Relaxed structures from a DFT study of Zn on B's site in free-standing monolayer h-BN

They can include metastable forms and reference structures, such as a clean host or a free molecule. Learned potentials proposed many of the starting structures, and made any amorphous part.

A slab (B80N81Zn, net moment 1 μB), relaxed in HSE06:
162
Lattice="22.4557 0 0 -11.2278 19.4472 0 0 0 16" pbc="T T F"
N 1.245 12.24 7.038
N 3.741 12.241 7.046
B -0.002 12.961 7.042
B 2.493 12.962 7.032
N -0.003 14.402 7.023
N 2.492 14.402 7.024
B -1.25 15.123 7.041
B 1.246 15.123 7.017
N -1.249 16.564 7.033
N 1.245 16.564 7.018
B -0.001 17.285 7.024
N 0.001 18.726 7.036
B 7.494 0.001 7.126
B 9.984 0.001 7.053
B 12.477 0 7.065
N 7.49 1.443 7.13
N 9.984 1.442 7.069
N 12.479 1.441 7.094
B 8.738 2.163 7.097
B 11.233 2.162 7.088
N 8.738 3.604 7.105
N 11.233 3.603 7.112
B 7.491 4.325 7.13
B 9.986 4.324 7.112
N 7.49 5.765 7.121
N 9.985 5.765 7.129
B 6.243 6.485 7.126
B 8.738 6.487 7.126
N 3.746 7.924 7.116
N 6.242 7.925 7.107
N 8.737 7.927 7.138
B 2.496 8.641 7.114
B 4.994 8.645 7.097
B 7.49 8.648 7.124
N -0.002 10.079 7.104
N 2.494 10.08 7.071
N 4.992 10.084 7.079
N 7.489 10.088 7.135
B -1.25 10.8 7.109
B 1.246 10.8 7.068
B 3.743 10.802 7.062
B 6.24 10.805 7.107
N -3.745 12.242 7.142
N -1.25 12.241 7.074
N 6.238 12.244 7.118
B -2.498 12.962 7.096
B 4.989 12.962 7.082
N -2.498 14.403 7.077
N 4.987 14.401 7.095
B -3.745 15.124 7.123
B 3.74 15.123 7.061
N -3.743 16.565 7.117
N 3.738 16.563 7.079
B -2.495 17.285 7.068
B 2.493 17.285 7.053
N -2.491 18.727 7.069
N 2.493 18.726 7.078
B 14.967 -0.002 7.16
N 14.974 1.439 7.202
B 6.245 2.164 7.203
B 13.728 2.16 7.156
N 6.244 3.604 7.178
N 13.727 3.601 7.182
B 4.998 4.324 7.221
B 12.48 4.323 7.153
B 14.974 4.319 7.243
N 2.503 5.769 7.246
N 4.995 5.764 7.164
N 12.479 5.764 7.174
N 14.973 5.761 7.241
B 1.25 6.482 7.245
B 3.75 6.487 7.171
B 11.232 6.486 7.161
B 13.726 6.484 7.212
N -3.743 7.92 7.241
N -1.248 7.918 7.212
N 1.247 7.919 7.163
N 11.231 7.927 7.187
N 13.724 7.925 7.224
N 16.219 7.921 7.244
B -4.991 8.642 7.229
B -2.496 8.64 7.202
B -0.001 8.64 7.158
B 9.984 8.649 7.178
B 12.477 8.648 7.222
B 14.971 8.645 7.237
N -4.991 10.082 7.204
N -2.497 10.08 7.153
N 9.983 10.089 7.216
N 14.969 10.087 7.246
B -6.239 10.805 7.227
B -3.744 10.802 7.165
B 8.736 10.811 7.197
N -6.24 12.245 7.231
N 8.735 12.251 7.247
B -4.992 12.964 7.184
B 7.484 12.965 7.201
N -4.992 14.404 7.183
B 6.232 15.12 7.196
B -4.988 17.285 7.199
B 4.984 17.282 7.178
N -4.977 18.727 7.196
N 4.98 18.723 7.216
B 5.016 0.003 7.329
N 5.001 1.445 7.321
B 16.222 2.156 7.314
N 3.753 3.605 7.341
N 16.22 3.598 7.313
N 0.001 5.759 7.33
N 17.468 5.756 7.312
B -1.249 6.48 7.298
B 16.22 6.479 7.265
B 18.712 6.48 7.302
N 12.475 10.089 7.259
B 11.228 10.812 7.273
B 13.721 10.811 7.275
N 11.227 12.252 7.349
N 13.718 12.252 7.322
B -7.487 12.967 7.297
N -7.486 14.405 7.338
N 7.479 14.4 7.252
B -6.239 15.124 7.27
N -6.235 16.565 7.293
N 6.224 16.558 7.257
N 17.464 1.435 7.439
B 3.756 2.164 7.442
B 2.515 4.338 7.366
B 17.468 4.312 7.367
N -2.496 5.76 7.353
B 9.98 12.976 7.357
B 12.47 12.978 7.392
B 8.719 15.118 7.428
B 6.219 19.438 7.391
N 1.271 3.631 7.526
N 18.715 3.589 7.484
B 0.003 4.329 7.488
B 19.952 4.324 7.475
N 9.978 14.413 7.484
N 12.468 14.418 7.508
B -8.732 15.122 7.474
B -7.474 17.281 7.464
B 7.459 17.27 7.474
N -7.439 18.727 7.497
B 18.717 2.142 7.588
N -1.255 3.612 7.586
B 11.218 15.149 7.629
N 8.698 16.538 7.582
N -8.721 16.555 7.581
N 7.436 18.711 7.558
N 2.522 1.449 7.689
B 1.298 2.216 7.78
B -8.651 19.438 7.803
N 19.951 1.419 7.855
B 21.18 2.188 7.854
N 11.211 16.579 7.905
B -9.949 17.265 7.901
B 9.886 17.249 8.012
B 8.641 19.385 7.988
N 0.035 1.67 8.181
N -9.749 18.651 8.227
N 9.685 18.574 8.491
Zn 11.219 19.429 8.983

A slab (B80N81Zn, charge +2, net moment 1 μB), relaxed in HSE06:
162
Lattice="22.4557 0 0 -11.2278 19.4472 0 0 0 16" pbc="T T F"
N -4.99 10.083 7.037
N -2.495 10.083 7.032
N 0 10.082 7.035
N 2.496 10.083 7.041
B -3.742 10.805 7.026
B -1.247 10.802 7.019
B 1.246 10.803 7.024
B 3.744 10.805 7.037
B 16.216 10.802 7.047
N -3.743 12.244 7.021
N -1.247 12.244 7.002
N 1.248 12.244 7.005
N 3.743 12.245 7.03
B -2.497 12.965 7.012
B 0.001 12.967 7
B 2.497 12.964 7.017
N -2.496 14.406 7.023
N 0 14.406 7.004
N 2.496 14.406 7.027
B -1.246 15.125 7.018
B 1.246 15.126 7.02
N -1.248 16.567 7.037
N 1.248 16.567 7.038
B 0.001 17.289 7.043
B 9.983 0 7.083
B 12.473 0.001 7.084
N 9.98 1.442 7.097
N 12.476 1.442 7.097
B 8.732 2.162 7.126
B 11.229 2.163 7.093
B 13.723 2.161 7.126
N 8.733 3.602 7.121
N 11.228 3.602 7.094
N 13.723 3.602 7.118
B 7.487 4.324 7.144
B 9.982 4.321 7.098
B 12.474 4.322 7.096
B 14.97 4.324 7.139
N 7.486 5.762 7.118
N 9.981 5.762 7.088
N 12.476 5.762 7.083
N 14.971 5.762 7.108
B 6.24 6.481 7.123
B 8.732 6.482 7.092
B 11.229 6.484 7.078
B 13.724 6.481 7.083
B 16.216 6.482 7.11
N -3.744 7.923 7.09
N -1.248 7.923 7.113
N 1.248 7.923 7.118
N 3.744 7.924 7.103
N 6.238 7.922 7.088
N 8.733 7.922 7.078
N 11.228 7.923 7.07
N 13.723 7.922 7.066
N 16.218 7.922 7.071
B -4.99 8.642 7.062
B -2.497 8.643 7.075
B 0 8.645 7.086
B 2.497 8.643 7.084
B 4.99 8.644 7.078
B 7.486 8.644 7.076
B 9.982 8.641 7.074
B 12.473 8.642 7.068
B 14.971 8.644 7.06
N 4.991 10.083 7.052
N 7.486 10.084 7.071
N 9.981 10.083 7.085
N 12.475 10.083 7.078
N 14.97 10.084 7.055
B 6.239 10.801 7.063
B 8.732 10.803 7.091
B 11.229 10.803 7.101
B 13.723 10.802 7.08
N -6.238 12.243 7.063
N 6.238 12.243 7.076
N 8.734 12.244 7.13
N 13.722 12.244 7.12
B -7.484 12.959 7.117
B -4.989 12.962 7.052
B 4.989 12.963 7.062
B 7.485 12.959 7.128
N -4.99 14.405 7.084
N 4.991 14.405 7.092
B -3.742 15.127 7.065
B 3.743 15.127 7.071
N -3.743 16.567 7.097
N 3.743 16.567 7.102
B -2.495 17.288 7.074
B 2.495 17.287 7.077
N -2.493 18.728 7.097
N 0 18.728 7.063
N 2.493 18.728 7.1
B 7.491 0.003 7.156
B 14.965 0.003 7.159
N 7.484 1.442 7.168
N 14.972 1.442 7.169
B 6.241 2.163 7.23
B 16.215 2.163 7.232
N 6.239 3.602 7.202
N 16.218 3.602 7.2
B 4.994 4.323 7.234
B 17.462 4.322 7.231
N -2.499 5.768 7.228
N 2.499 5.769 7.233
N 4.991 5.761 7.172
N 17.465 5.761 7.162
B -3.747 6.488 7.156
B -1.251 6.487 7.201
B 1.251 6.488 7.205
B 3.748 6.488 7.166
N 11.228 12.244 7.153
B 9.982 12.961 7.188
B 12.473 12.961 7.183
N -7.483 14.399 7.182
N 7.483 14.399 7.192
B -6.236 15.12 7.163
B 6.236 15.12 7.172
N -6.235 16.564 7.232
N 6.235 16.564 7.24
B -4.983 17.286 7.178
B 4.983 17.287 7.184
N -4.983 18.728 7.213
N 4.984 18.728 7.219
B 5.012 0.004 7.331
B 17.444 0.004 7.339
N 4.991 1.442 7.333
N 17.465 1.442 7.339
N 3.744 3.601 7.342
N 18.711 3.601 7.342
N 0 5.766 7.27
N 9.982 14.404 7.298
N 12.474 14.404 7.293
B 8.725 15.104 7.31
B 13.731 15.104 7.302
B 3.748 2.164 7.43
B 18.708 2.164 7.434
B 0 4.344 7.429
B 2.51 4.338 7.351
B 19.945 4.339 7.35
B 11.228 15.119 7.392
N -8.717 16.543 7.447
B -7.467 17.275 7.39
B 7.467 17.275 7.399
N -1.26 3.627 7.492
N 1.259 3.627 7.491
N 8.717 16.543 7.455
N -7.459 18.724 7.462
N 7.459 18.724 7.471
N 2.497 1.441 7.643
N 19.959 1.441 7.649
N 11.228 16.562 7.616
B -1.278 2.217 7.738
B 1.278 2.217 7.735
B -9.947 17.23 7.702
B 9.947 17.23 7.707
B -8.669 19.442 7.716
B 8.669 19.443 7.724
N 0 1.664 8.148
N -9.787 18.61 8.12
N 9.787 18.61 8.127
Zn 11.23 19.436 9

A slab (B80N81Zn, charge -1), relaxed in r2SCAN+rVV10:
162
Lattice="22.4948 0 0 -11.2474 19.4811 0 0 0 16" pbc="T T F"
N -2.5 10.1 7.038
N 0 10.1 7.034
B -3.75 10.822 7.045
B -1.25 10.821 7.019
B 1.25 10.821 7.03
N -3.75 12.266 7.03
N -1.25 12.266 6.998
N 1.25 12.266 7.005
B -2.501 12.988 7.012
B 0 12.987 6.997
B 2.501 12.988 7.024
N -2.5 14.431 7.019
N 0 14.431 6.998
N 2.5 14.431 7.026
B -1.251 15.153 7.015
B 1.251 15.153 7.017
N -1.25 16.596 7.041
N 1.25 16.596 7.04
B 9.996 0 7.132
B 12.499 0 7.126
N -3.75 7.937 7.126
N -1.25 7.936 7.119
N 1.25 7.937 7.132
N 16.247 7.935 7.15
B -4.998 8.657 7.115
B -2.499 8.655 7.09
B 0 8.655 7.092
B 2.499 8.656 7.114
B 4.998 8.657 7.149
N -4.999 10.101 7.077
N 2.5 10.101 7.06
N 4.999 10.101 7.11
N 14.996 10.103 7.145
B -6.249 10.824 7.109
B 3.75 10.822 7.071
B 6.249 10.824 7.137
N -6.249 12.265 7.114
N 3.75 12.266 7.051
N 6.249 12.265 7.137
B -5.001 12.989 7.077
B 5.001 12.989 7.095
N -4.999 14.431 7.1
N 4.999 14.43 7.11
B -3.752 15.154 7.072
B 3.752 15.154 7.077
N -3.749 16.596 7.11
N 3.749 16.595 7.106
B -2.502 17.318 7.092
B 0 17.317 7.055
B 2.502 17.318 7.087
N -2.499 18.76 7.138
N 0 18.76 7.094
N 2.499 18.76 7.128
B 7.496 0 7.227
B 14.999 -0.001 7.211
N 9.996 1.443 7.171
N 12.499 1.443 7.163
B 8.742 2.162 7.225
B 11.248 2.163 7.174
B 13.754 2.162 7.21
N 8.746 3.607 7.237
N 11.248 3.607 7.192
N 13.749 3.607 7.221
B 9.996 4.327 7.208
B 12.5 4.327 7.2
N 7.497 5.771 7.241
N 9.997 5.772 7.201
N 12.498 5.772 7.195
N 14.999 5.771 7.216
B -3.747 6.492 7.214
B -1.249 6.491 7.229
B 1.25 6.491 7.241
B 3.748 6.492 7.245
B 6.244 6.489 7.235
B 8.746 6.493 7.209
B 11.248 6.494 7.193
B 13.75 6.493 7.193
B 16.252 6.489 7.203
N 3.75 7.937 7.158
N 6.248 7.935 7.183
N 8.748 7.937 7.194
N 11.248 7.937 7.193
N 13.747 7.937 7.177
B 7.497 8.659 7.181
B 9.998 8.661 7.2
B 12.498 8.661 7.191
B 14.998 8.659 7.155
N 7.499 10.102 7.171
N 9.998 10.103 7.221
N 12.497 10.103 7.212
B 8.75 10.829 7.213
B 11.248 10.83 7.25
B 13.745 10.83 7.196
N 13.744 12.27 7.24
B -7.499 12.99 7.2
B 7.499 12.989 7.215
B -6.251 15.154 7.209
B 6.251 15.154 7.213
B -5.002 17.318 7.22
B 5.002 17.317 7.212
N 7.494 1.443 7.273
N 15.002 1.443 7.253
N 16.249 3.606 7.33
B 7.492 4.325 7.277
B 15.003 4.325 7.254
N -2.502 5.778 7.275
N 0 5.778 7.305
N 2.503 5.779 7.298
N 4.997 5.768 7.285
N 17.499 5.768 7.252
N 8.75 12.27 7.254
N 11.248 12.269 7.324
B 12.494 13.001 7.348
N -7.495 14.425 7.257
N 7.495 14.425 7.265
N -6.244 16.592 7.284
N 6.244 16.592 7.279
N -4.992 18.759 7.279
N 4.993 18.759 7.264
B 6.236 2.16 7.381
B 16.26 2.16 7.357
N 6.247 3.606 7.358
B 4.989 4.32 7.387
B 17.507 4.32 7.358
B 10.001 13.001 7.353
B -8.741 15.147 7.442
B 8.741 15.147 7.444
B 6.241 19.477 7.446
N 4.996 1.443 7.517
N 17.499 1.443 7.495
N 3.748 3.605 7.524
N 18.747 3.605 7.499
B -2.5 4.337 7.457
B 0 4.339 7.526
B 2.501 4.338 7.477
N 9.999 14.433 7.489
N 12.496 14.433 7.487
B -7.489 17.311 7.509
B 7.49 17.311 7.501
B -6.24 19.477 7.464
N -1.264 3.645 7.623
N 1.264 3.645 7.631
N -8.722 16.563 7.608
N 8.723 16.563 7.603
N -7.458 18.752 7.619
N 7.458 18.753 7.605
B 3.728 2.152 7.68
B 18.767 2.152 7.659
B 11.248 15.176 7.651
N 2.507 1.446 7.997
N 19.986 1.447 7.984
N 11.247 16.584 7.976
B 9.925 17.276 8.049
B -1.248 2.246 8.062
B 1.246 2.245 8.07
B -9.925 17.276 8.053
B -8.678 19.435 8.064
B 8.677 19.436 8.052
N -0.002 1.756 8.504
N -9.725 18.598 8.499
N 9.723 18.6 8.49
Zn 11.246 19.476 9.003

A slab (B80N81Zn, charge -1), relaxed in HSE06:
162
Lattice="22.4557 0 0 -11.2278 19.4472 0 0 0 16" pbc="T T F"
N 1.248 12.244 6.945
B 0 12.964 6.943
N 0 14.406 6.948
N -2.496 10.082 7.015
N 0 10.082 6.983
N 2.496 10.082 6.998
B -3.744 10.803 7.036
B -1.248 10.802 6.978
B 1.248 10.802 6.97
B 3.744 10.803 7.017
N -3.744 12.244 7.02
N -1.248 12.244 6.951
N 3.744 12.244 7.006
B -2.497 12.965 6.983
B 2.497 12.965 6.974
N -2.496 14.406 6.991
N 2.497 14.406 6.988
B -1.249 15.127 6.977
B 1.249 15.127 6.976
N -1.248 16.567 7.006
N 1.249 16.567 7.009
B 0 17.287 7.023
B 9.979 0 7.106
B 12.477 0 7.113
N 9.978 1.441 7.147
N -3.744 7.922 7.131
N -1.248 7.921 7.1
N 1.248 7.921 7.09
N 3.743 7.922 7.105
N 6.237 7.921 7.143
B -4.99 8.641 7.126
B -2.495 8.64 7.078
B 0 8.639 7.054
B 2.495 8.639 7.06
B 4.99 8.641 7.1
N -4.991 10.083 7.086
N 4.991 10.083 7.062
B -6.238 10.805 7.13
B 6.239 10.805 7.11
N -6.238 12.243 7.139
N 6.239 12.244 7.123
B -4.993 12.966 7.086
B 4.993 12.967 7.074
N -4.991 14.405 7.112
N 4.991 14.406 7.106
B -3.746 15.127 7.064
B 3.746 15.128 7.063
N -3.743 16.566 7.102
N 3.744 16.567 7.107
B -2.498 17.287 7.069
B 2.498 17.288 7.076
N -2.495 18.727 7.114
N 0 18.728 7.067
N 2.495 18.728 7.125
B 7.483 -0.001 7.212
B 14.973 -0.001 7.229
N 12.477 1.441 7.156
B 8.726 2.158 7.202
B 11.228 2.159 7.16
B 13.73 2.158 7.219
N 8.73 3.6 7.215
N 11.228 3.601 7.185
N 13.725 3.6 7.234
B 9.978 4.32 7.197
B 12.478 4.319 7.206
N 4.987 5.757 7.247
N 7.483 5.76 7.214
N 9.98 5.761 7.198
N 12.476 5.761 7.208
N 14.972 5.76 7.239
B -3.741 6.481 7.229
B -1.247 6.479 7.226
B 1.247 6.479 7.216
B 3.741 6.48 7.204
B 6.232 6.477 7.199
B 8.73 6.481 7.196
B 11.228 6.482 7.202
B 13.726 6.481 7.213
B 16.223 6.477 7.227
N 8.732 7.923 7.184
N 11.228 7.923 7.208
N 13.723 7.923 7.201
N 16.219 7.921 7.17
B 7.484 8.644 7.158
B 9.98 8.646 7.207
B 12.476 8.646 7.215
B 14.972 8.644 7.179
N 7.487 10.085 7.154
N 9.981 10.086 7.235
N 12.475 10.086 7.242
N 14.969 10.085 7.174
B 8.734 10.811 7.219
B 13.722 10.811 7.231
B -7.485 12.966 7.238
B 7.486 12.967 7.228
B -6.239 15.127 7.238
B 6.24 15.127 7.237
B -4.993 17.287 7.228
B 4.993 17.287 7.238
N 7.48 1.44 7.253
N 14.975 1.44 7.274
N 6.235 3.6 7.332
B 7.478 4.317 7.251
B 14.977 4.317 7.276
N -2.498 5.768 7.29
N 0 5.768 7.3
N 2.498 5.768 7.271
N 17.468 5.758 7.276
B 11.228 10.811 7.278
N 8.735 12.249 7.273
N 13.721 12.248 7.283
N -7.481 14.399 7.301
N 7.481 14.399 7.296
N -6.232 16.562 7.313
N 6.232 16.563 7.319
N -4.983 18.726 7.281
N 4.983 18.726 7.298
B 6.224 2.156 7.364
B 16.231 2.156 7.39
N 16.22 3.6 7.36
B 4.979 4.312 7.361
B 17.476 4.312 7.389
N 11.228 12.247 7.363
B 9.983 12.978 7.39
B 12.473 12.978 7.394
N 4.988 1.44 7.514
N 17.468 1.44 7.538
N 3.741 3.599 7.51
N 18.714 3.599 7.535
B -2.497 4.332 7.484
B 0 4.334 7.536
B 2.496 4.331 7.466
N 9.981 14.407 7.538
N 12.474 14.407 7.54
B -8.724 15.119 7.492
B 8.725 15.119 7.492
B -7.474 17.28 7.546
B -6.228 19.443 7.474
B 6.228 19.443 7.493
N -1.262 3.642 7.649
N 1.263 3.642 7.639
B 7.474 17.28 7.556
N -7.442 18.72 7.647
B 3.722 2.149 7.68
B 18.734 2.149 7.701
B 11.228 15.15 7.704
N -8.704 16.533 7.656
N 8.705 16.533 7.662
N 7.442 18.72 7.663
N 2.506 1.447 8.011
N 19.952 1.447 8.026
N 11.228 16.555 8.027
B -1.245 2.247 8.094
B 1.247 2.247 8.086
B -9.905 17.247 8.096
B 9.906 17.246 8.102
B -8.659 19.405 8.088
B 8.66 19.404 8.102
N 0.002 1.763 8.531
N -9.703 18.57 8.53
N 9.705 18.569 8.54
Zn 0.003 0.003 9.057

A slab (B80N81Zn, charge -2, net moment 1 μB), relaxed in r2SCAN+rVV10:
162
Lattice="22.4948 0 0 -11.2474 19.4811 0 0 0 16" pbc="T T F"
N -2.5 10.1 7.037
N 0 10.1 7.02
N 2.5 10.1 7.041
B -1.25 10.821 7.009
B 1.25 10.821 7.011
N -3.75 12.266 7.033
N -1.25 12.265 6.984
N 1.25 12.265 6.985
N 3.751 12.266 7.035
B -2.501 12.988 7.006
B 0 12.987 6.98
B 2.501 12.988 7.007
N -2.5 14.431 7.014
N 0 14.431 6.984
N 2.501 14.431 7.014
B -1.251 15.153 7.008
B 1.251 15.153 7.007
N -1.25 16.596 7.038
N 1.25 16.596 7.037
B 9.997 0 7.14
B 12.499 0 7.138
N -3.75 7.936 7.14
N -1.25 7.936 7.12
N 1.25 7.936 7.122
N 3.75 7.936 7.146
B -4.998 8.657 7.133
B -2.499 8.655 7.095
B 0 8.654 7.083
B 2.499 8.655 7.099
B 4.998 8.657 7.14
N -4.999 10.101 7.092
N 5 10.101 7.097
B -6.249 10.824 7.128
B -3.75 10.822 7.05
B 3.75 10.822 7.054
B 6.25 10.824 7.133
N -6.249 12.265 7.131
N 6.249 12.265 7.133
B -5.001 12.989 7.087
B 5.001 12.989 7.088
N -5 14.431 7.109
N 5 14.431 7.109
B -3.752 15.154 7.075
B 3.752 15.154 7.074
N -3.75 16.596 7.114
N 3.75 16.596 7.111
B -2.502 17.318 7.095
B 0 17.318 7.055
B 2.502 17.318 7.092
N -2.499 18.76 7.144
N 0 18.761 7.1
N 2.499 18.76 7.14
B 7.496 0 7.236
B 14.999 0 7.23
N 9.996 1.443 7.184
N 12.499 1.443 7.182
B 8.742 2.163 7.239
B 11.248 2.163 7.193
B 13.753 2.163 7.234
N 11.248 3.607 7.217
N 13.749 3.607 7.25
B 9.996 4.327 7.233
B 12.499 4.327 7.23
N 9.997 5.772 7.231
N 12.498 5.772 7.229
N 14.999 5.771 7.247
B -3.747 6.492 7.232
B -1.249 6.491 7.236
B 1.249 6.491 7.238
B 3.748 6.492 7.239
B 6.244 6.489 7.238
B 8.746 6.493 7.231
B 11.248 6.494 7.226
B 13.75 6.493 7.226
B 16.252 6.489 7.231
N 6.248 7.935 7.182
N 8.748 7.937 7.213
N 11.248 7.937 7.225
N 13.747 7.937 7.208
N 16.247 7.935 7.175
B 7.497 8.659 7.188
B 9.998 8.661 7.224
B 12.498 8.661 7.222
B 14.998 8.659 7.182
N 7.5 10.103 7.175
N 9.998 10.103 7.241
N 12.497 10.103 7.239
N 14.996 10.103 7.17
B 8.75 10.829 7.225
B 13.746 10.829 7.222
B -7.499 12.99 7.22
B 7.499 12.99 7.222
B -6.251 15.154 7.223
B 6.251 15.154 7.222
B -5.001 17.318 7.23
B 5.002 17.318 7.225
N 7.494 1.443 7.283
N 15.002 1.443 7.276
N 8.746 3.607 7.255
B 7.492 4.326 7.29
B 15.003 4.326 7.283
N -2.502 5.778 7.29
N 0 5.778 7.309
N 2.503 5.778 7.295
N 4.997 5.768 7.284
N 7.497 5.771 7.254
N 17.499 5.768 7.276
B 11.248 10.83 7.273
N 8.751 12.27 7.266
N 11.248 12.269 7.345
N 13.745 12.27 7.264
N -7.495 14.425 7.276
N 7.495 14.425 7.276
N -6.244 16.592 7.298
N 6.244 16.593 7.294
N -4.992 18.759 7.289
N 4.993 18.76 7.283
B 6.236 2.16 7.391
B 16.259 2.16 7.383
N 6.247 3.606 7.366
N 16.249 3.606 7.358
B 4.989 4.32 7.392
B 17.507 4.32 7.384
B 10.001 13.001 7.371
B 12.495 13.001 7.371
N 4.996 1.443 7.527
N 17.499 1.443 7.52
N 3.748 3.605 7.529
N 18.748 3.605 7.522
B -2.5 4.338 7.475
B 0 4.34 7.535
B 2.501 4.338 7.481
N 9.999 14.433 7.509
N 12.496 14.433 7.509
B -8.741 15.147 7.462
B 8.741 15.147 7.461
B -7.489 17.311 7.525
B 7.489 17.311 7.521
B -6.24 19.477 7.475
B 6.241 19.477 7.469
N -1.264 3.645 7.637
N 1.264 3.646 7.64
N -8.722 16.564 7.626
N 8.723 16.564 7.623
N -7.458 18.753 7.633
N 7.459 18.753 7.627
B 3.728 2.152 7.689
B 18.767 2.152 7.683
B 11.248 15.176 7.672
N 2.508 1.447 8.01
N 19.987 1.447 8.005
N 11.247 16.585 7.998
B -1.247 2.247 8.08
B 1.247 2.247 8.083
B -9.925 17.277 8.073
B 9.925 17.277 8.071
B -8.678 19.436 8.079
B 8.678 19.437 8.075
N 0 1.758 8.521
N -9.724 18.599 8.516
N 9.723 18.6 8.514
Zn -11.248 19.478 9.02

A slab (B80N81Zn, net moment 1 μB), relaxed in HSE06:
162
Lattice="22.4557 0 0 -11.2278 19.4472 0 0 0 16" pbc="T T F"
N -3.744 7.925 7.038
N 16.217 7.921 7.049
B -4.991 8.643 7.022
B -2.494 8.644 7.022
N -4.99 10.084 6.994
N -2.494 10.085 6.985
N 0.003 10.086 7.025
N 14.969 10.082 7.047
B -6.238 10.802 7.022
B -3.742 10.805 6.984
B -1.245 10.805 7
N -6.236 12.242 7.04
N -3.741 12.246 6.99
N -1.245 12.247 7.004
B -4.989 12.965 7.029
B -2.493 12.967 7.005
B 0.003 12.967 7.045
N -2.493 14.407 7.036
N 12.473 5.76 7.14
N 14.969 5.761 7.131
B -3.745 6.487 7.119
B 11.224 6.479 7.146
B 13.721 6.481 7.116
B 16.217 6.481 7.106
N -1.247 7.926 7.063
N 1.249 7.925 7.112
N 11.225 7.92 7.134
N 13.721 7.921 7.088
B 0.002 8.644 7.062
B 2.497 8.643 7.114
B 12.473 8.641 7.111
B 14.969 8.642 7.057
N 2.498 10.085 7.087
N 4.991 10.083 7.135
N 12.474 10.082 7.122
B 1.25 10.805 7.057
B 3.745 10.804 7.115
B 13.722 10.802 7.1
N 1.251 12.247 7.066
N 3.746 12.246 7.128
N 13.722 12.243 7.144
B -7.482 12.959 7.118
B 2.498 12.967 7.11
N -4.988 14.405 7.074
N 0.003 14.408 7.073
N 2.499 14.408 7.135
B -3.741 15.127 7.076
B -1.245 15.128 7.068
B 1.25 15.128 7.117
N -3.741 16.567 7.13
N -1.246 16.568 7.104
N 1.251 16.568 7.141
B -2.495 17.288 7.133
B 0.001 17.288 7.132
B 7.483 0 7.248
B 9.978 0.001 7.171
B 12.474 0.001 7.177
N 9.975 1.44 7.19
N 12.474 1.441 7.183
B 8.724 2.159 7.232
B 11.223 2.16 7.18
B 13.722 2.162 7.206
N 8.726 3.599 7.23
N 11.224 3.6 7.176
N 13.721 3.601 7.183
B 9.974 4.319 7.19
B 12.472 4.32 7.163
B 14.969 4.322 7.186
N -2.5 5.773 7.186
N 7.48 5.757 7.223
N 9.976 5.759 7.173
N 17.465 5.762 7.151
B -1.247 6.488 7.162
B 1.249 6.486 7.21
B 3.741 6.481 7.23
B 6.231 6.475 7.219
B 8.727 6.478 7.184
N 3.743 7.922 7.155
N 6.235 7.918 7.173
N 8.73 7.919 7.164
B 4.989 8.641 7.152
B 7.482 8.639 7.165
B 9.978 8.64 7.152
N 7.485 10.081 7.164
N 9.98 10.081 7.168
B 6.238 10.801 7.159
B 8.733 10.801 7.188
B 11.228 10.801 7.172
N 6.239 12.243 7.185
N 8.735 12.243 7.24
N 11.229 12.241 7.238
B 4.993 12.965 7.174
B 7.486 12.959 7.247
B 12.477 12.962 7.248
N -7.478 14.395 7.189
N 4.995 14.408 7.213
B -6.234 15.123 7.172
B 3.746 15.128 7.188
N 3.747 16.569 7.22
B -4.987 17.286 7.227
B 2.497 17.289 7.186
N -2.496 18.728 7.175
N 0 18.728 7.154
N 2.495 18.729 7.202
B 14.967 0.003 7.264
N 7.475 1.439 7.283
N 14.972 1.443 7.259
B 16.22 2.166 7.315
N 6.23 3.597 7.345
N 16.217 3.603 7.254
B 7.476 4.316 7.263
B 17.466 4.324 7.261
N 0 5.773 7.256
N 2.495 5.766 7.277
N 4.984 5.755 7.27
B 9.985 12.961 7.297
N 7.486 14.399 7.324
B 6.24 15.124 7.3
N -6.23 16.561 7.268
B 4.991 17.29 7.307
N -4.988 18.726 7.295
N 4.987 18.73 7.337
N 17.467 1.448 7.443
B 6.223 2.156 7.375
N 18.71 3.608 7.39
B -2.503 4.344 7.357
B 2.494 4.331 7.445
B 4.978 4.312 7.368
N 9.986 14.401 7.426
N 12.479 14.397 7.377
B -8.718 15.106 7.354
B 8.732 15.105 7.448
N 6.242 16.568 7.366
B 17.45 0.009 7.461
N 4.977 1.437 7.503
B 18.718 2.172 7.541
N 3.733 3.594 7.497
N -1.265 3.651 7.533
B -0.001 4.346 7.466
B 11.239 15.12 7.523
N -8.701 16.525 7.53
B -7.467 17.275 7.471
B 7.48 17.283 7.528
B -6.232 19.443 7.456
B 3.718 2.148 7.641
N 1.251 3.634 7.586
N 8.724 16.54 7.594
N -7.459 18.716 7.591
N 7.462 18.732 7.601
B 19.906 0.023 7.849
N 19.959 1.465 7.806
N 11.245 16.547 7.784
B 9.971 17.223 7.84
N 2.48 1.435 7.931
B -1.255 2.266 7.933
B -9.902 17.225 7.908
B 1.234 2.237 7.989
B -8.681 19.405 7.974
N 9.779 18.605 8.213
N -0.037 1.741 8.412
N -9.756 18.549 8.373
Zn 0.025 0.018 9.016
